Relaxed structures: amorphous Ge33S50Te17

A learned potential made each cell by melting and quenching, and DFT then relaxed it at 0 K.

A cell of the glass, with its volume free (Ge33S50Te17), relaxed in r2SCAN+rVV10:
100
Lattice="14.284 0 0 0 14.284 0 0 0 14.284" pbc="T T T"
S 9.308 6.579 0.186
S 5.652 6.331 0.323
S 11.349 9.451 0.281
S 3.305 2.112 0.425
Te 7 13.682 0.567
S 9.956 2.236 0.838
S 0.649 10.751 0.818
S 4.52 11.122 0.943
Ge 1.374 7.073 1.25
S 13.645 3.487 1.306
S 2.242 5.005 1.432
Ge 7.529 6.37 1.489
Ge 12.164 6.64 1.736
S 3.18 8.197 1.825
Ge 2.675 10.367 1.784
Ge 11.771 2.526 2.103
Ge 10.973 13.336 2.199
Te 4.845 13.408 2.231
Ge 10.584 10.084 2.294
S 7.798 4.328 2.369
S 8.504 10.788 2.358
Ge 8.548 13.069 2.587
S 14.079 7.433 2.785
S 12.425 0.592 2.964
Te 5.663 1.919 3.006
S 7.065 7.935 2.983
S 12.016 11.558 3.11
S 10.892 8.148 3.515
Te 11.6 4.521 3.785
S 2.065 11.295 3.766
Ge 2.991 2.102 4.037
Ge 9.039 4.376 4.198
Ge 8.796 7.844 4.383
S 5.497 10.379 4.727
S 7.977 13.357 4.742
Ge 7.172 1.178 4.911
S 3.711 0.029 4.991
S 9.134 2.35 5.081
Te 0.29 2.132 5.343
Ge 3.354 10.459 5.394
S 8.746 6.028 5.678
S 3.601 3.591 5.782
S 2.823 8.315 5.782
S 8.803 9.546 5.776
Te 13.868 6.257 5.869
Te 14.106 13.745 6.046
Te 13.723 10.466 6.124
Ge 6.665 9.637 6.503
Ge 2.373 13.68 6.598
Ge 0.828 8.357 6.808
S 6.121 1.278 6.9
Ge 2.114 2.736 7.135
S 3.021 11.616 7.275
Te 11.871 3.064 7.426
Te 6.272 7.39 7.747
S 6.869 11.336 7.946
Ge 13.462 4.991 8.086
S 2.633 0.866 8.298
S 9.332 0.307 8.439
Ge 7.655 1.797 8.407
S 8.378 3.931 8.377
Te 12.136 10.579 8.365
Te 1.519 4.406 9.032
Te 1.067 8.132 9.381
Te 4.582 8.556 9.552
S 12.323 6.167 9.665
Ge 6.311 10.419 9.939
Te 12.102 2.193 9.992
Ge 14.188 10.401 9.954
S 1.052 12.323 9.98
Ge 8.297 13.26 9.976
S 6.364 1.663 10.26
Ge 8.781 4.395 10.549
S 9.938 11.76 10.593
Te 5.08 12.601 10.731
Ge 11.285 4.519 10.765
S 7.213 5.911 11.231
Ge 8.486 10.163 11.226
S 9.908 8.39 11.364
Ge 2.674 12.011 11.52
Ge 7.886 2.433 11.7
S 13.269 10.158 11.993
S 3.889 4.9 12.122
S 9.052 0.552 12.157
S 2.725 9.874 12.218
S 0.875 3.763 12.294
Te 4.143 0.768 12.906
S 12.815 1.231 12.882
Ge 6.003 4.971 12.864
S 11.659 4.799 12.974
S 2.195 13.559 13.068
Ge 0.751 9.586 13.225
Ge 13.3 3.36 13.409
S 7.844 10.091 13.412
S 0.561 7.355 13.474
Ge 9.494 8.627 13.543
Ge 10.761 0.778 13.629
S 6.783 2.991 13.564
Ge 2.587 4.006 13.742
S 11.053 12.961 14.25

A cell of the glass, with its volume free (Ge33S50Te17), relaxed in r2SCAN+rVV10:
100
Lattice="14.5533 0 0 0 14.5533 0 0 0 14.5533" pbc="T T T"
S 3.459 6.759 0.227
Ge 8.903 6.562 0.379
S 3.294 12.346 0.666
Ge 4.951 13.857 0.705
Te 8.494 9.101 0.801
Te 10.373 0.139 0.995
Ge 13.713 10.715 0.968
Te 14.483 0.848 1.203
Ge 4.202 10.435 1.363
S 10.773 5.84 1.465
Te 6.836 5.389 1.57
S 14.241 6.419 1.823
Te 2.4 3.598 1.925
S 2.421 9.258 1.992
S 12.176 9.383 1.956
Ge 4.093 5.597 2.413
S 0.144 11.997 2.513
S 5.331 0.142 2.733
Te 13.173 2.536 2.91
Ge 0.375 4.629 3.015
Te 6.061 10.641 3.142
Ge 13.335 7.935 3.201
Te 9.093 0.909 3.278
Ge 1.32 10.432 3.535
Ge 10.361 6.05 3.628
S 1.741 0.104 3.858
S 3.612 7.165 3.99
Ge 5.991 13.074 4.118
S 10.283 3.892 4.239
S 8.326 6.811 4.179
S 0.2 8.857 4.654
S 11.926 7.158 4.754
Te 8.536 13.261 4.755
S 0.667 5.257 5.136
S 2.637 11.166 5.138
S 12.882 14.188 5.095
Ge 0.09 1.235 5.224
S 4.09 3.88 5.4
Ge 2.817 5.711 5.417
Ge 2.382 13.379 5.505
S 7.147 3.122 6.249
Te 4.811 13.745 6.342
Ge 10.657 3.898 6.433
S 12.873 3.878 6.36
Ge 8.364 6.819 6.426
S 8.859 8.996 6.679
Ge 13.537 13.15 6.907
Ge 5.545 4.475 7.004
S 6.242 6.62 7.104
S 10.227 1.865 7.209
Te 13.028 10.606 7.156
S 1.122 13.809 7.338
S 2.865 6.724 7.403
S 9.843 5.608 7.618
Ge 8.184 2.203 7.978
S 1.221 3.359 8.261
Ge 13.767 4.358 8.351
S 13.918 6.584 8.378
S 7.486 0.19 8.623
Ge 2.679 4.976 8.778
Ge 9.234 9.449 8.825
S 12.455 13.879 8.762
S 9.547 11.668 8.867
S 4.656 3.937 8.99
Ge 11.788 11.78 9.089
S 12.364 3.409 9.788
S 10.912 8.335 9.801
S 8.042 3.269 9.927
S 0.736 9.235 10.049
S 7.616 8.81 10.213
Ge 0.359 7.05 10.334
Ge 7.531 1.184 10.62
S 2.19 5.82 10.783
S 12.226 11.074 11.198
S 5.485 0.941 11.417
Ge 9.398 8.257 11.503
S 9.209 0.308 11.785
Ge 13.234 3.999 11.778
Te 1.278 12.63 11.879
S 3.596 9.454 12.015
Ge 1.442 10.055 12.039
S 12.467 0.117 12.113
Te 13.257 6.526 12.25
S 0.486 2.769 12.294
Ge 13.316 12.637 12.368
Te 9.31 5.845 12.462
S 4.886 4.166 12.578
S 6.104 7.625 12.913
Ge 5.502 2.133 13.296
Te 10.099 9.994 13.32
S 11.865 3.185 13.373
Ge 13.484 1.631 13.465
Ge 8.388 0.244 13.872
Te 0.089 8.931 13.906
Te 6.83 12.726 13.942
Ge 5.409 5.809 14.005
Ge 4.437 8.749 13.971
S 3.863 1.102 14.41
S 7.428 2.217 14.389
S 12.559 12.297 14.469

A cell of the glass, with its volume free (Ge33S50Te17), relaxed in r2SCAN+rVV10:
100
Lattice="14.337 0 0 0 14.337 0 0 0 14.337" pbc="T T T"
Te 11.255 0.055 0.025
S 2.638 2.035 0.207
S 3.311 8.792 0.247
Ge 13.543 6.369 0.29
S 6.681 8.498 0.636
S 13.901 8.609 0.583
S 14.315 13.477 0.693
S 10.107 8.37 0.769
Ge 8.321 6.975 0.972
S 8.39 2.282 1.138
Ge 1.609 12.043 1.09
S 13.887 2.529 1.181
S 4.492 5.543 1.214
Ge 11.81 3.409 1.517
S 3.587 12.949 1.456
Ge 4.813 7.736 1.575
Ge 1.583 8.779 1.628
Ge 2.323 5.482 1.738
S 12.26 5.652 1.876
Ge 14.209 0.683 2.364
S 5.223 2.021 2.385
Ge 2.976 2.088 2.424
Te 10.446 11.488 2.575
Ge 10.87 14.048 2.617
S 8.238 5.682 2.712
S 1.246 10.639 2.774
Ge 9.433 1.768 3.001
S 1.54 7.105 3.065
S 2.037 3.919 3.267
S 1.77 0.615 3.59
S 11.054 3.188 3.609
S 6.266 11.996 3.717
S 12.734 0.045 3.872
S 8.426 8.968 4.012
Te 4.452 8.402 4.059
S 11.774 8.476 4.053
Ge 5.934 2.145 4.493
Ge 6.507 9.911 4.525
Ge 7.629 6.83 4.697
S 8.143 2.177 4.805
Ge 11.274 10.527 4.848
S 13.408 5.719 5.138
S 5.198 4.025 5.433
S 13.278 11.289 5.601
Ge 6.599 13.154 5.612
S 5.111 0.494 5.713
Ge 11.835 7.175 5.857
Te 9.12 13.595 6.109
S 0.131 2.62 6.279
Te 9.594 6.126 6.487
Ge 9.797 11.136 6.824
Ge 13.975 4.673 6.998
Ge 6.358 10.106 6.987
S 5.693 12.198 7.401
Te 10.814 3.266 7.604
Ge 5.421 3.562 7.613
Ge 12.95 10.36 7.583
S 1.112 14.019 7.593
S 1.528 5.625 7.745
S 12.563 8.168 7.763
S 8.379 9.767 7.908
Ge 14.245 1.511 8.194
S 7.236 2.362 8.163
Te 4.415 8.911 8.207
S 3.659 2.491 8.434
S 5.565 5.637 8.376
S 11.257 11.49 8.515
S 12.405 4.773 8.586
Te 11.859 0.916 8.839
Te 0.695 10.28 9.096
Ge 2.229 4.048 9.155
Ge 1.188 12.784 9.42
Te 7.953 13.556 9.939
S 0.701 2.674 9.986
S 8.844 5.101 10.118
Ge 7.702 3.179 10.218
Te 3.713 12.945 10.349
Ge 5.063 5.331 10.535
Te 4.838 10.329 10.57
S 2.886 5.297 10.924
S 0.157 13.704 11.197
Te 9.066 1.364 11.384
S 5.842 3.442 11.419
S 9.263 8.206 11.444
Te 9.69 12.043 11.391
S 5.922 7.073 11.63
Ge 8.059 6.356 11.789
Ge 13.986 8.783 12.368
Ge 1.971 13.145 12.422
S 12.024 10.018 12.498
S 12.479 6.611 12.602
Ge 10.816 8.237 13.018
Te 5.762 14.309 12.958
S 1.586 11.111 13.346
Te 6.027 11.611 13.487
S 8.433 5.366 13.737
Te 8.762 12.603 13.938
Ge 10.177 2.569 14.038
Ge 3.463 0.015 14.066
S 1.156 5.405 14.126

A cell of the glass, with its volume free (Ge33S50Te17), relaxed in r2SCAN+rVV10:
100
Lattice="14.4731 0 0 0 14.4731 0 0 0 14.4731" pbc="T T T"
S 6.879 2.623 0.117
Te 6.869 13.238 0.135
Ge 0.151 4.7 0.505
Ge 4.59 6.257 0.6
S 9.056 14.3 0.636
S 11.057 9.919 0.76
Ge 4.871 2.918 0.995
Ge 13.276 10.021 1.055
Ge 0.889 12.814 1.55
S 12.882 3.491 1.592
Te 0.084 7.75 1.589
S 2.269 11.048 1.643
S 3.631 7.957 1.733
S 10.859 6.445 1.928
Ge 1.973 1.764 2.138
S 4.787 4.741 2.232
S 13.388 11.976 2.181
S 4.13 1.236 2.266
S 6.839 8.49 2.337
Ge 10.502 8.589 2.472
Te 6.258 12.704 2.76
S 0.886 0.038 3.004
Ge 12.688 6.896 3.136
S 10.1 2.13 3.222
S 1.592 3.576 3.407
Ge 4.97 8.282 3.515
Ge 13.808 3.635 3.563
S 8.073 5.09 3.619
Ge 8.462 9.21 3.65
Te 8.621 11.789 3.717
S 12.021 8.785 4.131
S 4.112 10.094 4.496
Ge 8.758 3.242 4.606
S 13.14 5.422 4.719
S 6.967 1.944 4.996
S 4.974 6.629 5.002
Ge 11.281 1.888 5.121
S 13.468 2.008 5.052
Ge 7.115 6.134 5.348
Te 10.822 13.863 5.583
S 4.028 3.229 5.809
S 0.802 9.145 5.914
S 1.81 5.892 5.96
Te 8.621 8.102 6.006
S 0.017 12.789 6.203
S 10.147 3.396 6.347
Te 6.33 13.591 6.613
Ge 6.015 3.022 6.734
Ge 4.346 10.105 6.752
Ge 1.016 11.022 7.118
S 11.614 10.84 7.203
S 3.069 11.874 7.234
Ge 2.636 4.235 7.285
S 7.072 4.941 7.256
Ge 1.756 7.652 7.304
Ge 12.522 12.878 7.26
Te 6.742 10.976 7.425
Ge 8.671 0.369 7.565
S 1.134 2.721 7.839
S 3.772 8.352 8.057
S 12.512 7.772 8.357
Te 6.234 1.48 8.852
Ge 12.71 9.91 8.888
Ge 0.075 7.114 9.095
S 9.134 13.104 9.06
S 0.368 10.553 9.205
S 12.861 13.665 9.296
S 10.618 1.873 9.454
S 9.068 8.449 9.496
S 13.703 5.019 9.559
Te 3.302 5.115 9.581
Ge 10.78 14.211 10.027
Ge 1.19 3.402 10.068
Te 7.039 3.751 10.637
Te 6.12 11.306 10.686
Ge 9.964 3.574 10.927
S 11.88 10.393 10.89
Ge 7.543 9.173 11.028
Ge 10.491 8.693 11.217
S 0.321 7.699 11.255
Te 5.832 7.241 11.456
Ge 13.311 6.054 11.607
S 7.437 0.205 11.884
S 11.267 6.797 12.149
S 4.12 1.666 12.177
S 10.913 13.681 12.183
Ge 6.332 2.074 12.484
Te 3.119 9.495 12.516
S 8.986 9.383 12.731
S 13.516 4.325 12.933
Ge 9.375 0.571 13.037
S 9.959 2.685 13.08
Te 2.849 5.627 13.172
Te 5.466 10.755 13.38
S 14.067 10.287 13.47
Ge 3.28 3.107 13.672
Te 6.879 6.432 13.843
Ge 1.663 11.051 13.927
S 1.336 13.309 13.886
S 1.324 2.268 14.468

A cell of the glass, with its volume free (Ge33S50Te17), relaxed in r2SCAN+rVV10:
100
Lattice="14.4802 0 0 0 14.4802 0 0 0 14.4802" pbc="T T T"
S 6.071 0.115 0.076
S 9.554 6.513 0.09
Ge 10.448 8.564 0.161
Ge 2.475 10.798 0.311
Ge 5.31 7.93 0.638
S 3.337 6.697 0.751
Ge 10.012 1.635 0.883
S 6.617 4.575 1.031
Te 1.934 13.362 0.984
Te 12.303 2.796 1.249
S 0.858 9.503 1.177
Te 4.769 10.469 1.346
Ge 8.025 6.224 1.689
Ge 1.852 7.65 2.043
Te 12.015 9.418 2.027
Te 12.247 13.034 2.045
Te 8.494 11.357 2.241
Te 14.428 5.921 2.549
S 6.752 7.805 2.492
Te 8.431 1.158 2.844
Ge 7.532 3.609 2.836
Te 12.712 1.099 3.307
S 9.163 5.075 3.262
S 4.452 2.205 3.579
Te 9.835 9.274 3.652
S 5.049 13.224 3.964
S 2.609 7.946 4.135
Ge 5.894 3.615 4.602
S 5.486 9.705 4.648
S 1.793 0.319 4.655
S 5.012 5.628 4.84
Ge 3.996 0.496 4.89
Ge 0.957 6.598 4.853
Te 11.571 6.987 5.206
S 2.277 11.106 5.326
Ge 4.477 11.557 5.334
S 7.978 7.338 5.65
S 13.614 12.839 5.875
Ge 1.372 13.036 5.945
S 1.711 4.851 6.109
Te 13.858 8.184 6.182
S 7.778 14.091 6.205
S 7.293 3.062 6.261
Ge 6.706 8.987 6.416
S 8.322 10.68 6.446
Ge 3.729 5.609 6.693
S 4.328 0.945 7.041
Ge 9.768 7.586 7.086
Ge 6.533 1.202 7.155
S 13.45 1.585 7.339
S 3.451 7.718 7.364
Ge 7.175 12.347 7.425
S 4.979 11.947 7.487
S 11.819 10.358 7.654
Ge 13.846 13.93 7.837
S 9.728 5.585 8.133
S 1.543 13.516 8.13
S 4.594 4.384 8.35
Ge 5.403 8.184 8.417
Ge 9.669 9.821 8.46
S 13.241 4.67 8.645
Ge 13.921 2.642 9.219
S 7.017 1.598 9.267
Ge 12.555 11.251 9.543
S 8.049 12.394 9.458
S 12.424 13.482 9.469
Ge 5.533 5.979 9.666
S 12.667 7.586 9.859
S 1.552 2.745 10.007
Te 4.901 10.027 10.062
S 0.149 10.593 10.066
Ge 9.239 5.903 10.257
Ge 7.024 14.143 10.376
Ge 12.686 5.472 10.643
S 7.271 4.99 10.761
S 9.124 8.021 10.999
S 11.058 10.799 11.134
S 5.025 13.468 11.095
S 12.98 1.966 11.151
Ge 11.282 8.563 11.292
S 10.737 4.767 11.484
S 1.113 13.864 11.482
Te 3.892 6.423 11.623
S 8.551 0.136 11.918
Ge 0.354 2.997 11.886
Ge 0.642 11.692 11.969
S 5.585 2.452 12.254
S 14.23 5.133 12.288
Te 5.586 8.452 12.347
S 2.532 10.653 12.549
Ge 4.686 0.451 12.78
Ge 2.249 0.211 13.219
S 12.157 8.101 13.241
Ge 7.325 1.465 13.258
S 13.539 11.587 13.498
S 1.405 2.273 13.721
S 8.957 2.86 13.835
Te 8.517 10.274 14.177
Ge 13.655 13.786 14.255
Te 10.547 13.695 14.408

A cell of the glass, with its volume free (Ge33S50Te17), relaxed in r2SCAN+rVV10:
100
Lattice="14.1756 0 0 0 14.1756 0 0 0 14.1756" pbc="T T T"
Ge 14.149 13.075 0.094
Te 11.499 12.267 0.192
S 3.291 11.814 0.321
S 8.253 2.568 0.356
Ge 10.013 1.265 0.581
S 12.069 2.09 0.648
S 11.203 5.302 0.829
S 5.629 4.323 0.912
Ge 7.12 5.989 0.895
Ge 1.652 7.906 0.998
Te 1.957 2.315 1.14
Ge 13.374 5.623 1.05
S 6.16 8.005 1.24
S 9.817 8.59 1.217
S 14.078 10.992 1.296
S 2.763 6.01 1.351
S 7.67 11.316 1.517
S 13.677 7.73 1.628
Ge 1.984 11.128 2.016
Ge 7.861 9.156 2.159
Ge 10.156 6.654 2.281
S 9.483 0.369 2.58
S 2.642 9.08 2.591
S 8.287 5.528 2.747
Ge 11.313 13.282 2.681
S 5.14 13.848 2.835
Ge 12.411 2.312 2.86
Te 0.314 4.017 2.96
Ge 6.463 12.074 3.22
S 13.061 0.247 3.473
S 1.81 12.427 3.806
S 5.138 10.429 3.949
S 11.124 11.437 3.878
S 10.897 3.291 4.161
S 11.156 7.012 4.211
S 8.461 9.033 4.31
Ge 12.323 5.078 4.444
Ge 3.649 13.518 4.506
Te 5.092 6.942 4.803
S 2.507 1.221 4.966
S 5.702 2.892 4.997
S 7.586 12.471 5.117
Ge 7.12 8.164 5.887
Ge 5.842 11.29 5.906
Ge 11.189 12.137 6.007
Ge 3.883 2.559 6.165
S 2.644 4.455 6.344
S 10.247 14.153 6.386
Ge 7.271 3.827 6.482
S 4.278 12.749 6.531
S 12.852 5.582 6.628
S 13.467 2.046 6.652
S 10.326 10.304 6.912
S 13.217 12.623 6.874
Ge 4.307 5.84 6.982
Te 9.107 6.937 7.094
Ge 12.212 0.369 7.365
S 6.356 9.722 7.371
Ge 12.379 3.715 7.684
S 10.223 3.323 7.809
Te 6.966 1.333 7.883
S 5.93 4.922 8.125
Te 4.343 1.696 8.59
Te 2.542 9.777 8.805
Te 11.437 10.265 9.089
S 1.231 0.721 9.235
Te 3.551 7.253 9.223
Te 8.107 12.377 9.279
Te 13.395 7.656 9.416
S 11.819 0.499 9.619
Te 1.183 5.691 9.657
Te 8.304 7.035 9.694
Ge 9.864 2.133 9.793
S 13.123 3.84 9.813
S 4.028 12.781 10.104
Ge 13.721 1.701 10.211
Ge 7.741 0.61 10.437
Ge 9.971 8.807 10.704
Ge 3.926 10.692 10.827
S 5.772 9.456 10.962
Ge 7.304 11.074 11.341
S 6.679 3.602 11.409
Ge 5.535 13.987 11.443
Ge 1.825 0.153 11.506
S 10.4 3.606 11.579
Te 0.319 11.905 11.772
Te 12.245 8.26 11.911
S 3.386 4.553 12.167
S 14.098 1.502 12.316
S 8.959 9.954 12.371
Ge 8.515 3.844 12.69
Ge 2.399 10.655 12.768
S 6.417 12.436 12.857
Ge 5.142 3.462 13.039
S 1.919 8.474 13.029
S 0.069 5.158 13.233
S 10.052 13.82 13.204
S 8.41 6.038 13.251
Te 4.567 1.032 13.638
Ge 2.078 4.497 13.983
